Relaxed point defects in Ga2InS3 (C2/c)

Each is one defect in a periodic cell, named by the atoms that it adds and removes. Nearby atoms may have rearranged, and its site needn't be the most stable one. Unless it was free, the lattice is the bulk crystal's, which may come from another functional.

One In vacancy (Ga24In11S36, charge +1, atomic moments summing to 1.3 μB), loosely relaxed in r2SCAN+rVV10:
71
Lattice="-5.5132 -9.5466 -0.0031 -5.5132 9.5466 -0.0031 0.0184 0 -15.8311" pbc="T T T"
S -7.291 4.3 -14.358
S -5.375 -5.428 -14.279
S -3.795 -2.137 -14.281
S -3.719 4.2 -14.272
S -7.251 -2.027 -14.224
S -1.706 1.124 -14.224
S -5.354 7.327 -14.222
S -8.962 1.147 -13.679
S -5.61 1.133 -13.649
Ga -3.548 -4.308 -13.383
Ga -9.126 -1.042 -13.353
Ga -3.622 2.081 -13.424
Ga -5.582 5.169 -13.217
Ga -5.407 -7.432 -13.098
In -7.267 -4.285 -13.097
Ga -5.46 -1.06 -13.075
In -1.819 -1.138 -13.116
In -3.665 -4.337 -10.77
In -9.105 -1.126 -10.664
In -3.661 2.088 -10.708
Ga -5.49 5.203 -10.733
Ga -5.523 -7.405 -10.62
Ga -5.471 -1.204 -10.605
Ga -7.303 -4.296 -10.5
Ga -1.841 -1.137 -10.519
S -5.567 7.27 -9.602
S -5.567 -5.402 -9.455
S -3.653 -2.126 -9.481
S -1.721 0.965 -9.527
S -3.692 4.302 -9.543
S -7.207 -2.223 -9.448
S -5.439 0.854 -9.414
S -9.325 1.047 -9.394
S -7.22 4.259 -9.41
Ga -7.322 2.045 -9.09
S -7.346 2.047 -6.491
S -5.471 -7.302 -6.406
S -7.343 -4.315 -6.398
S -3.832 -4.171 -6.397
S -1.823 -1.135 -6.417
S -9.33 -1.009 -6.417
S -5.45 -0.96 -6.393
S -3.804 2.2 -6.424
S -5.431 5.427 -6.389
Ga -3.684 -2.082 -5.399
Ga -9.254 1.079 -5.445
Ga -3.689 4.279 -5.386
Ga -5.491 1.084 -5.286
Ga -5.543 7.473 -5.251
Ga -5.547 -5.262 -5.243
In -7.381 -2.088 -5.201
In -1.869 1.089 -5.218
In -7.376 4.328 -5.227
Ga -5.54 -5.259 -2.762
In -3.695 -2.073 -2.793
In -9.191 1.116 -2.829
Ga -5.55 1.107 -2.782
In -3.693 4.293 -2.786
Ga -5.538 7.471 -2.766
Ga -7.376 -2.08 -2.603
Ga -1.861 1.088 -2.618
Ga -7.372 4.264 -2.606
S -5.616 -7.315 -1.65
S -3.725 -4.315 -1.636
S -7.251 -4.172 -1.604
S -9.245 -1.109 -1.634
S -1.74 -0.996 -1.607
S -5.627 -0.924 -1.633
S -3.734 2.042 -1.636
S -7.252 2.178 -1.618
S -5.63 5.427 -1.636

One In vacancy (Ga24In11S36, charge +3), relaxed in r2SCAN+rVV10:
71
Lattice="-5.5132 -9.5466 -0.0031 -5.5132 9.5466 -0.0031 0.0184 0 -15.8311" pbc="T T T"
Ga -9.293 -1.334 -14.732
Ga -3.79 -4.237 -14.586
S -7.238 -2.229 -14.461
S -3.895 -2 -14.514
S -5.55 -5.634 -14.384
S -4.01 4.111 -14.36
S -5.708 7.053 -14.423
S -1.823 1.17 -14.299
S -5.672 1.104 -14.197
In -7.494 -4.426 -13.262
Ga -5.638 -0.907 -13.288
S -9.249 0.435 -13.253
Ga -3.831 2.018 -13.344
In -1.908 -1.077 -13.218
S -7.826 4.419 -13.07
Ga -5.587 -7.577 -13.012
Ga -5.522 5.194 -12.995
In -9.118 -0.755 -10.97
In -3.356 -4.412 -10.817
Ga -5.459 -1.068 -10.849
Ga -7.331 -4.23 -10.69
In -3.615 2.16 -10.739
Ga -5.558 -7.346 -10.579
Ga -1.796 -0.998 -10.643
Ga -5.239 5.29 -10.571
S -7.305 -2.056 -9.856
S -3.636 -2.135 -9.793
S -5.416 7.502 -9.803
S -5.453 -5.214 -9.711
S -1.703 1.015 -9.47
S -5.373 0.855 -9.417
S -9.249 1.209 -9.416
S -3.492 4.351 -9.418
S -7.035 4.367 -9.301
Ga -7.194 2.108 -9.011
S -7.287 2.061 -6.42
S -3.76 2.196 -6.366
S -5.416 -7.278 -6.28
S -7.265 -4.297 -6.25
S -3.788 -4.174 -6.318
S -1.792 -1.166 -6.284
S -9.29 -1.016 -6.349
S -5.411 -0.988 -6.239
S -5.382 5.431 -6.247
Ga -9.195 1.064 -5.396
Ga -3.643 -2.123 -5.268
Ga -3.623 4.259 -5.307
Ga -5.43 1.09 -5.201
Ga -5.464 -5.24 -5.108
In -7.381 -2.07 -5.068
In -1.838 1.088 -5.149
In -7.353 4.338 -5.138
Ga -5.48 7.488 -5.142
In -9.131 1.156 -2.767
Ga -5.487 1.116 -2.697
In -3.631 4.229 -2.726
Ga -5.506 -5.294 -2.601
In -3.659 -2.083 -2.645
Ga -1.833 1.081 -2.554
Ga -5.538 7.455 -2.647
Ga -7.331 -2.103 -2.458
Ga -7.297 4.227 -2.509
S -5.564 -7.364 -1.554
S -5.559 5.392 -1.568
S -7.227 -4.204 -1.488
S -1.702 -0.99 -1.498
S -5.597 -0.917 -1.54
S -3.68 2.019 -1.53
S -7.202 2.164 -1.505
S -3.633 -4.356 -1.357
S -9.226 -1.089 -1.398

One In vacancy (Ga24In11S36, charge -1), relaxed in r2SCAN+rVV10:
71
Lattice="-5.5132 -9.5466 -0.0031 -5.5132 9.5466 -0.0031 0.0184 0 -15.8311" pbc="T T T"
S -5.425 -5.399 -14.277
S -3.796 -2.116 -14.305
S -7.297 -2.041 -14.29
S -1.797 1.135 -14.321
S -3.758 4.193 -14.296
S -5.397 7.338 -14.29
S -7.304 4.263 -14.238
S -9.121 1.1 -14.078
S -5.661 1.112 -13.902
Ga -3.589 -4.274 -13.413
Ga -9.161 -1.007 -13.366
Ga -3.709 2.055 -13.373
Ga -5.444 -7.492 -13.22
Ga -5.516 -1.005 -13.171
Ga -5.561 5.239 -13.234
In -7.337 -4.261 -13.108
In -1.816 -1.084 -13.143
In -3.717 -4.258 -10.813
In -9.132 -1.203 -10.773
In -3.513 2.129 -10.776
Ga -5.428 5.278 -10.751
Ga -5.569 -7.427 -10.737
Ga -5.481 -1.2 -10.698
Ga -7.328 -4.26 -10.493
Ga -1.807 -1.097 -10.529
Ga -7.299 2.055 -9.844
S -9.258 1.086 -9.565
S -7.222 4.237 -9.558
S -5.572 -5.419 -9.517
S -3.66 -2.073 -9.499
S -5.449 0.909 -9.55
S -1.656 0.968 -9.455
S -3.687 4.326 -9.497
S -5.58 7.284 -9.532
S -7.198 -2.191 -9.442
S -5.426 -7.326 -6.333
S -7.322 -4.336 -6.326
S -3.803 -4.189 -6.338
S -1.81 -1.15 -6.332
S -9.315 -1 -6.342
S -5.427 -0.957 -6.329
S -7.328 2.039 -6.339
S -3.804 2.18 -6.344
S -5.429 5.404 -6.324
Ga -3.679 -2.102 -5.332
Ga -9.199 1.083 -5.325
Ga -3.681 4.263 -5.325
Ga -5.515 -5.285 -5.186
In -7.359 -2.092 -5.157
Ga -5.514 1.087 -5.191
In -1.847 1.089 -5.16
Ga -5.518 7.451 -5.19
In -7.362 4.282 -5.14
Ga -5.514 -5.283 -2.703
In -3.689 -2.089 -2.725
In -9.184 1.099 -2.715
Ga -5.537 1.097 -2.703
In -3.688 4.271 -2.721
Ga -5.52 7.452 -2.707
Ga -7.359 -2.09 -2.553
Ga -1.844 1.085 -2.555
Ga -7.359 4.256 -2.53
S -5.612 -7.319 -1.564
S -3.716 -4.328 -1.558
S -7.233 -4.188 -1.567
S -9.228 -1.144 -1.566
S -1.724 -1.008 -1.562
S -5.615 -0.94 -1.564
S -3.716 2.027 -1.565
S -5.613 5.418 -1.565
S -7.234 2.173 -1.528

One In vacancy (Ga24In11S36, charge -3), relaxed in r2SCAN+rVV10:
71
Lattice="-5.5132 -9.5466 -0.0031 -5.5132 9.5466 -0.0031 0.0184 0 -15.8311" pbc="T T T"
S -9.238 1.019 -14.264
S -7.289 4.301 -14.262
S -5.385 -5.416 -14.215
S -3.778 -2.17 -14.24
S -7.3 -2.054 -14.231
S -5.48 0.978 -14.216
S -1.795 1.157 -14.232
S -3.781 4.196 -14.224
S -5.394 7.322 -14.229
Ga -3.554 -4.305 -13.288
Ga -9.164 -0.995 -13.297
Ga -3.747 2.046 -13.293
Ga -5.394 -7.515 -13.134
In -7.322 -4.287 -13.069
In -1.815 -1.082 -13.091
Ga -5.495 -0.994 -13.13
Ga -5.589 5.24 -13.122
Ga -7.346 2.15 -11.168
In -3.582 -4.303 -10.68
In -9.155 -1.029 -10.693
In -3.72 2.063 -10.69
Ga -5.455 -7.499 -10.639
Ga -5.487 -1.046 -10.638
Ga -5.552 5.29 -10.622
Ga -7.328 -4.272 -10.48
Ga -1.823 -1.072 -10.477
S -5.568 -5.414 -9.512
S -7.211 -2.183 -9.483
S -3.686 -2.042 -9.488
S -5.639 0.966 -9.54
S -1.723 1.017 -9.481
S -9.184 1.155 -9.509
S -7.193 4.199 -9.459
S -3.697 4.332 -9.501
S -5.568 7.36 -9.488
S -5.42 -7.329 -6.336
S -7.319 -4.34 -6.324
S -3.803 -4.191 -6.333
S -1.805 -1.154 -6.315
S -9.313 -1.004 -6.34
S -5.417 -0.958 -6.333
S -7.324 2.03 -6.327
S -3.804 2.173 -6.341
S -5.418 5.405 -6.33
Ga -3.68 -2.105 -5.326
Ga -9.191 1.081 -5.326
Ga -3.68 4.256 -5.329
Ga -5.512 -5.293 -5.187
In -7.351 -2.091 -5.169
Ga -5.519 1.083 -5.188
In -1.841 1.094 -5.162
In -7.352 4.271 -5.161
Ga -5.506 7.443 -5.185
Ga -5.511 -5.29 -2.703
In -3.685 -2.097 -2.717
In -9.188 1.087 -2.711
Ga -5.521 1.083 -2.698
In -3.685 4.264 -2.722
Ga -5.508 7.44 -2.701
Ga -7.351 -2.101 -2.561
Ga -1.836 1.082 -2.555
Ga -7.352 4.258 -2.547
S -5.61 -7.323 -1.555
S -3.709 -4.338 -1.557
S -7.229 -4.195 -1.565
S -9.216 -1.159 -1.56
S -5.613 -0.955 -1.556
S -1.715 -1.013 -1.56
S -3.704 2.024 -1.558
S -5.609 5.407 -1.556
S -7.228 2.171 -1.544

One In vacancy (Ga24In11S36, charge +2, atomic moments summing to 0.7 μB), relaxed in r2SCAN+rVV10:
71
Lattice="-5.5132 -9.5466 -0.0031 -5.5132 9.5466 -0.0031 0.0184 0 -15.8311" pbc="T T T"
Ga -3.432 2.171 -14.641
S -1.451 1.095 -14.456
S -7.278 4.338 -14.466
S -3.648 4.41 -14.491
S -5.312 -5.368 -14.369
S -3.792 -2.066 -14.291
S -5.278 7.379 -14.267
S -7.141 -1.849 -14.233
S -8.842 1.218 -13.632
Ga -3.501 -4.264 -13.426
Ga -9.073 -0.977 -13.347
Ga -5.573 5.189 -13.326
Ga -5.313 -7.351 -13.168
In -7.183 -4.183 -13.217
In -1.77 -1.086 -13.198
S -4.935 1.331 -13.105
Ga -5.363 -1.06 -12.929
In -3.671 -4.357 -10.801
In -3.9 1.909 -10.839
Ga -5.545 5.179 -10.849
Ga -5.55 -7.399 -10.705
In -9.133 -1.132 -10.67
Ga -7.313 -4.332 -10.626
Ga -1.863 -1.174 -10.607
Ga -5.529 -1.276 -10.492
S -3.727 4.157 -9.811
S -1.849 0.989 -9.735
S -5.604 7.219 -9.667
S -5.606 -5.415 -9.521
S -3.638 -2.157 -9.482
S -7.233 4.205 -9.469
S -7.291 -2.325 -9.438
S -9.438 1.025 -9.374
S -5.537 0.789 -9.322
Ga -7.425 2.01 -9.038
S -3.863 -4.185 -6.37
S -9.362 -1.029 -6.379
S -7.393 2.039 -6.439
S -3.842 2.188 -6.356
S -5.527 -7.333 -6.317
S -7.394 -4.344 -6.315
S -1.854 -1.126 -6.337
S -5.484 -0.966 -6.306
S -5.452 5.402 -6.302
Ga -9.287 1.05 -5.396
Ga -3.711 -2.107 -5.349
Ga -3.724 4.243 -5.289
Ga -5.568 -5.271 -5.198
Ga -5.521 1.085 -5.219
In -7.423 4.318 -5.175
Ga -5.568 7.466 -5.195
In -7.427 -2.105 -5.147
In -1.934 1.086 -5.113
In -3.705 -2.09 -2.751
In -9.195 1.092 -2.781
Ga -5.542 -5.254 -2.729
Ga -5.614 1.092 -2.678
In -3.704 4.295 -2.668
Ga -5.542 7.471 -2.711
Ga -7.406 -2.084 -2.552
Ga -7.401 4.255 -2.555
Ga -1.851 1.062 -2.492
S -5.602 -7.309 -1.604
S -3.742 -4.318 -1.581
S -9.259 -1.116 -1.56
S -5.64 -0.942 -1.58
S -5.661 5.426 -1.585
S -7.243 -4.172 -1.548
S -1.754 -1.028 -1.532
S -7.289 2.177 -1.524
S -3.739 2.013 -1.385

One In vacancy (Ga24In11S36, charge -2, atomic moments summing to 0.6 μB), loosely relaxed in r2SCAN+rVV10:
71
Lattice="-5.5132 -9.5466 -0.0031 -5.5132 9.5466 -0.0031 0.0184 0 -15.8311" pbc="T T T"
S -3.784 -2.146 -14.271
S -7.297 -2.046 -14.261
S -1.796 1.148 -14.267
S -3.765 4.193 -14.258
S -5.397 7.333 -14.257
S -5.41 -5.406 -14.243
S -7.298 4.249 -14.19
S -9.174 1.066 -14.145
S -5.574 1.048 -14.023
Ga -3.581 -4.288 -13.342
Ga -9.161 -1.005 -13.325
Ga -3.716 2.058 -13.315
Ga -5.424 -7.501 -13.166
Ga -5.564 5.247 -13.174
In -7.331 -4.27 -13.075
In -1.817 -1.082 -13.104
Ga -5.501 -1.014 -13.143
Ga -7.317 2.089 -10.811
Ga -5.507 -7.475 -10.689
In -3.652 -4.266 -10.748
In -9.151 -1.125 -10.732
Ga -5.476 -1.123 -10.674
In -3.603 2.093 -10.723
Ga -5.489 5.287 -10.695
Ga -7.326 -4.271 -10.473
Ga -1.81 -1.09 -10.487
S -5.583 0.959 -9.616
S -9.176 1.141 -9.609
S -7.207 4.17 -9.594
S -5.562 -5.421 -9.513
S -7.201 -2.186 -9.462
S -3.672 -2.051 -9.477
S -1.685 0.99 -9.456
S -3.694 4.327 -9.492
S -5.574 7.317 -9.493
S -5.424 -7.325 -6.329
S -7.322 -4.335 -6.315
S -3.796 -4.188 -6.33
S -1.808 -1.153 -6.311
S -9.313 -1.002 -6.336
S -5.426 -0.953 -6.323
S -7.324 2.036 -6.33
S -3.808 2.178 -6.333
S -5.431 5.406 -6.314
Ga -3.683 -2.101 -5.325
Ga -9.192 1.086 -5.325
Ga -3.684 4.262 -5.323
Ga -5.511 -5.286 -5.187
In -7.357 -2.088 -5.154
Ga -5.525 1.09 -5.178
In -1.847 1.094 -5.153
Ga -5.511 7.452 -5.177
In -7.359 4.268 -5.134
Ga -5.513 -5.287 -2.704
In -3.69 -2.095 -2.72
In -9.187 1.092 -2.712
Ga -5.533 1.092 -2.693
In -3.688 4.265 -2.718
Ga -5.515 7.45 -2.695
Ga -7.357 -2.092 -2.55
Ga -1.843 1.089 -2.547
Ga -7.359 4.259 -2.523
S -5.612 -7.318 -1.555
S -3.718 -4.332 -1.551
S -7.233 -4.192 -1.568
S -9.222 -1.151 -1.555
S -1.723 -1.008 -1.563
S -5.615 -0.948 -1.555
S -3.715 2.026 -1.552
S -5.609 5.413 -1.554
S -7.234 2.172 -1.526

One Ga vacancy (Ga23In12S36, charge +1), relaxed in r2SCAN+rVV10:
71
Lattice="-5.5132 -9.5466 -0.0031 -5.5132 9.5466 -0.0031 0.0184 0 -15.8311" pbc="T T T"
S -3.776 -2.192 -14.292
S -7.288 -1.995 -14.315
S -5.381 7.332 -14.322
S -5.401 -5.418 -14.234
S -7.283 4.331 -14.183
S -9.292 1 -14.143
S -3.781 4.034 -13.778
S -5.155 1.009 -13.747
S -1.999 1.24 -13.749
Ga -3.668 -4.253 -13.26
Ga -9.158 -1.149 -13.264
Ga -5.516 -7.429 -13.106
In -7.297 -4.195 -13.075
Ga -5.483 -1.168 -13.067
In -1.807 -1.162 -13.084
In -7.279 2.074 -13.144
Ga -5.491 5.368 -13.072
In -3.635 2.152 -11.793
Ga -5.536 -7.428 -10.58
In -3.677 -4.253 -10.647
In -9.151 -1.183 -10.646
Ga -5.48 -1.166 -10.605
Ga -5.496 5.352 -10.618
Ga -7.311 -4.222 -10.485
Ga -1.828 -1.127 -10.48
Ga -7.264 2.084 -10.424
S -5.32 1.056 -9.896
S -1.956 1.108 -9.873
S -3.677 4.115 -9.879
S -9.187 1.127 -9.597
S -5.59 -5.407 -9.466
S -7.208 4.18 -9.53
S -7.213 -2.167 -9.381
S -3.674 -2.059 -9.42
S -5.578 7.355 -9.401
S -7.323 2.03 -6.352
S -3.804 2.176 -6.37
S -5.43 -7.332 -6.35
S -7.325 -4.338 -6.337
S -3.805 -4.187 -6.338
S -1.808 -1.138 -6.332
S -9.315 -0.999 -6.341
S -5.428 -0.949 -6.345
S -5.423 5.405 -6.338
Ga -3.684 -2.091 -5.348
Ga -9.193 1.089 -5.348
Ga -3.682 4.248 -5.343
Ga -5.521 -5.29 -5.2
In -7.352 -2.091 -5.169
Ga -5.508 1.092 -5.203
In -1.86 1.102 -5.162
In -7.356 4.268 -5.174
Ga -5.522 7.449 -5.198
Ga -5.524 -5.293 -2.704
In -3.689 -2.089 -2.736
In -9.2 1.098 -2.742
Ga -5.508 1.092 -2.71
In -3.687 4.256 -2.734
Ga -5.527 7.447 -2.704
Ga -7.352 -2.099 -2.562
Ga -1.859 1.09 -2.554
Ga -7.357 4.256 -2.564
S -5.618 -7.329 -1.555
S -3.711 -4.337 -1.574
S -7.241 -4.193 -1.564
S -9.227 -1.143 -1.58
S -1.73 -1.005 -1.559
S -5.614 -0.945 -1.565
S -7.237 2.169 -1.556
S -5.619 5.403 -1.566
S -3.715 2.032 -1.536

One Ga vacancy (Ga23In12S36, charge +3), relaxed in r2SCAN+rVV10:
71
Lattice="-5.5132 -9.5466 -0.0031 -5.5132 9.5466 -0.0031 0.0184 0 -15.8311" pbc="T T T"
Ga -4.032 2.128 -14.712
Ga -9.168 -1.351 -14.558
S -5.906 0.897 -14.478
S -3.862 4.367 -14.541
S -5.718 7.277 -14.489
S -5.207 -5.67 -14.369
S -7.174 -2.341 -14.402
S -3.715 -2.103 -14.391
S -7.377 4.248 -14.372
Ga -3.744 -4.276 -13.439
In -7.157 -4.741 -13.314
Ga -5.506 -1.107 -13.312
Ga -5.61 5.252 -13.288
S -2.472 1.522 -13.136
In -1.89 -1.029 -13.014
S -9.458 0.365 -13.047
In -7.541 2.157 -12.988
Ga -5.397 -1.07 -10.854
Ga -7.274 -4.334 -10.757
In -3.611 -4.268 -10.798
In -9.149 -0.815 -10.829
In -3.399 2.019 -10.8
Ga -5.464 5.287 -10.823
Ga -1.745 -1.144 -10.436
Ga -7.244 2.284 -10.427
S -7.243 -2.136 -9.906
S -3.638 4.262 -9.77
S -5.419 1.006 -9.739
S -5.367 7.35 -9.686
S -3.691 -2.023 -9.566
S -7.129 4.357 -9.48
S -5.554 -5.175 -9.374
S -1.729 0.921 -9.284
S -8.903 1.121 -9.224
Ga -5.385 -7.366 -8.906
S -5.408 -7.326 -6.373
S -3.778 -4.159 -6.36
S -7.326 -4.291 -6.257
S -1.759 -1.143 -6.258
S -9.289 -1.011 -6.333
S -5.42 -0.935 -6.273
S -7.276 2.059 -6.272
S -3.801 2.204 -6.344
S -5.377 5.45 -6.253
Ga -9.129 1.05 -5.353
Ga -3.663 -2.091 -5.317
Ga -3.665 4.253 -5.276
Ga -5.483 -5.201 -5.191
In -7.346 4.328 -5.152
In -7.355 -2.048 -5.08
Ga -5.468 1.105 -5.141
In -1.903 1.1 -5.145
Ga -5.455 7.484 -5.102
Ga -5.479 -5.284 -2.684
In -3.663 -2.101 -2.722
In -9.2 1.137 -2.723
In -3.675 4.299 -2.664
Ga -5.53 1.081 -2.639
Ga -7.366 4.305 -2.571
Ga -5.507 7.481 -2.592
Ga -7.323 -2.083 -2.452
Ga -1.78 1.089 -2.512
S -7.245 2.207 -1.561
S -5.589 -7.311 -1.506
S -3.7 -4.319 -1.537
S -7.2 -4.201 -1.537
S -1.729 -0.974 -1.505
S -5.561 -0.948 -1.515
S -5.618 5.42 -1.537
S -9.184 -1.079 -1.353
S -3.678 2.019 -1.383

One Ga vacancy (Ga23In12S36, charge -1), relaxed in r2SCAN+rVV10:
71
Lattice="-5.5132 -9.5466 -0.0031 -5.5132 9.5466 -0.0031 0.0184 0 -15.8311" pbc="T T T"
S -5.388 -5.423 -14.268
S -3.781 -2.18 -14.291
S -7.303 -2.008 -14.296
S -9.3 0.988 -14.311
S -7.291 4.335 -14.26
S -5.391 7.33 -14.301
S -5.233 1.03 -13.764
S -1.942 1.256 -13.762
S -3.788 4.043 -13.772
Ga -3.651 -4.266 -13.277
Ga -9.17 -1.086 -13.28
Ga -5.427 -7.445 -13.07
In -7.273 -4.227 -13.071
Ga -5.494 -1.141 -13.07
In -1.811 -1.142 -13.069
In -7.393 2.099 -13.071
Ga -5.533 5.343 -13.07
In -3.65 2.088 -11.815
In -3.651 -4.275 -10.662
In -9.161 -1.095 -10.659
Ga -5.441 -7.439 -10.614
Ga -5.489 -1.14 -10.616
Ga -5.537 5.326 -10.62
Ga -7.284 -4.25 -10.492
Ga -1.824 -1.115 -10.487
Ga -7.363 2.102 -10.486
S -5.369 1.074 -9.899
S -1.915 1.12 -9.886
S -3.679 4.118 -9.908
S -7.216 4.185 -9.452
S -5.565 -5.405 -9.447
S -7.231 -2.171 -9.415
S -3.681 -2.052 -9.435
S -9.195 1.114 -9.419
S -5.565 7.352 -9.423
S -3.802 2.174 -6.366
S -5.431 -7.333 -6.334
S -7.323 -4.341 -6.33
S -3.803 -4.189 -6.329
S -1.804 -1.144 -6.328
S -9.313 -1.006 -6.329
S -5.423 -0.949 -6.338
S -7.317 2.026 -6.335
S -5.416 5.4 -6.333
Ga -3.678 -2.094 -5.34
Ga -9.191 1.085 -5.338
Ga -3.678 4.246 -5.336
Ga -5.517 -5.293 -5.191
In -7.349 -2.095 -5.167
Ga -5.503 1.091 -5.193
In -1.857 1.096 -5.16
In -7.352 4.268 -5.167
Ga -5.517 7.442 -5.19
Ga -5.518 -5.292 -2.704
In -3.684 -2.088 -2.732
In -9.197 1.093 -2.734
Ga -5.508 1.089 -2.704
In -3.683 4.255 -2.728
Ga -5.523 7.442 -2.706
Ga -7.349 -2.101 -2.561
Ga -1.854 1.084 -2.555
Ga -7.352 4.258 -2.56
S -5.618 -7.329 -1.559
S -3.708 -4.334 -1.573
S -7.234 -4.197 -1.561
S -9.223 -1.153 -1.582
S -1.722 -1.008 -1.553
S -5.611 -0.947 -1.56
S -7.231 2.167 -1.555
S -5.609 5.404 -1.562
S -3.709 2.028 -1.534

One Ga vacancy (Ga23In12S36, charge -3), loosely relaxed in r2SCAN+rVV10:
71
Lattice="-5.5132 -9.5466 -0.0031 -5.5132 9.5466 -0.0031 0.0184 0 -15.8311" pbc="T T T"
S -7.312 -2.076 -14.262
S -9.242 0.998 -14.264
S -3.772 4.22 -14.294
S -5.393 -5.436 -14.211
S -3.772 -2.208 -14.246
S -1.806 1.146 -14.183
S -7.275 4.307 -14.231
S -5.422 7.346 -14.24
S -5.319 0.92 -14.142
Ga -3.634 -4.295 -13.252
Ga -9.159 -1.093 -13.274
Ga -5.513 -7.531 -13.114
In -7.397 -4.328 -13.07
Ga -5.516 -1.089 -13.108
In -1.829 -1.041 -13.06
In -7.243 2.033 -13.068
Ga -5.406 5.265 -13.125
In -3.644 2.154 -12.01
In -3.629 -4.311 -10.665
In -9.154 -1.106 -10.658
Ga -5.542 -7.528 -10.622
Ga -5.499 -1.069 -10.62
Ga -5.397 5.24 -10.618
Ga -7.396 -4.299 -10.453
Ga -1.82 -1.039 -10.461
Ga -7.26 2.024 -10.467
S -5.487 0.948 -9.581
S -5.577 -5.432 -9.521
S -7.208 -2.187 -9.458
S -3.683 -2.077 -9.492
S -1.748 1.01 -9.527
S -9.187 1.122 -9.48
S -7.178 4.158 -9.499
S -3.676 4.322 -9.457
S -5.581 7.321 -9.497
S -5.432 -7.313 -6.322
S -7.327 -4.324 -6.314
S -3.812 -4.172 -6.318
S -1.816 -1.135 -6.313
S -9.323 -0.993 -6.321
S -5.43 -0.937 -6.326
S -7.33 2.044 -6.317
S -3.813 2.193 -6.331
S -5.429 5.421 -6.323
Ga -3.69 -2.081 -5.32
Ga -9.201 1.096 -5.321
Ga -3.689 4.275 -5.32
Ga -5.524 -5.275 -5.173
In -7.356 -2.078 -5.159
Ga -5.519 1.1 -5.177
In -1.856 1.109 -5.154
In -7.358 4.288 -5.156
Ga -5.526 7.458 -5.177
Ga -5.525 -5.272 -2.691
In -3.694 -2.072 -2.71
In -9.206 1.112 -2.715
Ga -5.524 1.1 -2.69
In -3.692 4.285 -2.706
Ga -5.535 7.465 -2.697
Ga -7.356 -2.079 -2.554
Ga -7.359 4.279 -2.551
Ga -1.853 1.103 -2.541
S -3.715 -4.32 -1.556
S -7.236 -4.171 -1.553
S -9.232 -1.134 -1.568
S -5.624 5.431 -1.552
S -5.622 -7.305 -1.54
S -1.731 -0.989 -1.54
S -5.622 -0.933 -1.541
S -3.719 2.045 -1.543
S -7.241 2.189 -1.544

One Ga vacancy (Ga23In12S36, charge +2, atomic moments summing to 0.6 μB), loosely relaxed in r2SCAN+rVV10:
71
Lattice="-5.5132 -9.5466 -0.0031 -5.5132 9.5466 -0.0031 0.0184 0 -15.8311" pbc="T T T"
Ga -3.813 1.963 -14.724
S -3.875 4.287 -14.55
Ga -9.164 -1.35 -14.501
S -5.887 0.92 -14.467
S -5.23 -5.635 -14.381
S -7.185 -2.346 -14.353
S -5.715 7.293 -14.435
S -3.699 -2.056 -14.331
S -7.383 4.258 -14.335
Ga -3.761 -4.256 -13.439
In -7.22 -4.809 -13.307
Ga -5.524 -1.053 -13.299
Ga -5.564 5.218 -13.283
In -1.872 -0.95 -12.951
S -9.461 0.376 -13.008
In -7.479 2.138 -12.975
S -2.49 1.576 -12.823
Ga -7.313 -4.369 -10.754
In -3.625 -4.272 -10.809
Ga -5.406 -1.048 -10.84
In -9.165 -0.844 -10.817
Ga -5.446 5.25 -10.804
In -3.404 1.995 -10.534
Ga -1.735 -1.163 -10.393
Ga -7.237 2.264 -10.414
S -7.245 -2.159 -9.916
S -5.36 7.312 -9.657
S -3.707 -2.035 -9.557
S -5.481 0.968 -9.612
S -3.646 4.297 -9.644
S -7.151 4.348 -9.48
S -5.565 -5.216 -9.399
S -8.915 1.102 -9.227
S -1.701 0.831 -9.099
Ga -5.389 -7.398 -8.9
S -5.393 -7.308 -6.371
S -3.778 -4.156 -6.371
S -3.797 2.217 -6.374
S -7.312 -4.269 -6.315
S -1.768 -1.162 -6.278
S -9.289 -0.999 -6.349
S -5.428 -0.948 -6.331
S -7.292 2.074 -6.324
S -5.397 5.466 -6.314
Ga -9.122 1.06 -5.357
Ga -3.679 -2.086 -5.336
Ga -3.667 4.295 -5.344
Ga -5.492 -5.185 -5.206
Ga -5.487 1.097 -5.212
In -1.89 1.095 -5.191
In -7.337 4.33 -5.172
In -7.352 -2.043 -5.1
Ga -5.455 7.483 -5.128
In -3.677 4.338 -2.76
Ga -5.485 -5.262 -2.704
In -3.669 -2.081 -2.74
In -9.191 1.143 -2.733
Ga -5.544 1.092 -2.739
Ga -1.793 1.112 -2.589
Ga -7.352 4.314 -2.587
Ga -5.509 7.488 -2.625
Ga -7.318 -2.069 -2.473
S -5.6 -7.3 -1.554
S -3.694 -4.306 -1.564
S -7.213 -4.19 -1.568
S -1.728 -0.95 -1.551
S -3.7 2.061 -1.609
S -7.229 2.215 -1.592
S -5.604 5.431 -1.564
S -5.564 -0.916 -1.549
S -9.188 -1.079 -1.386
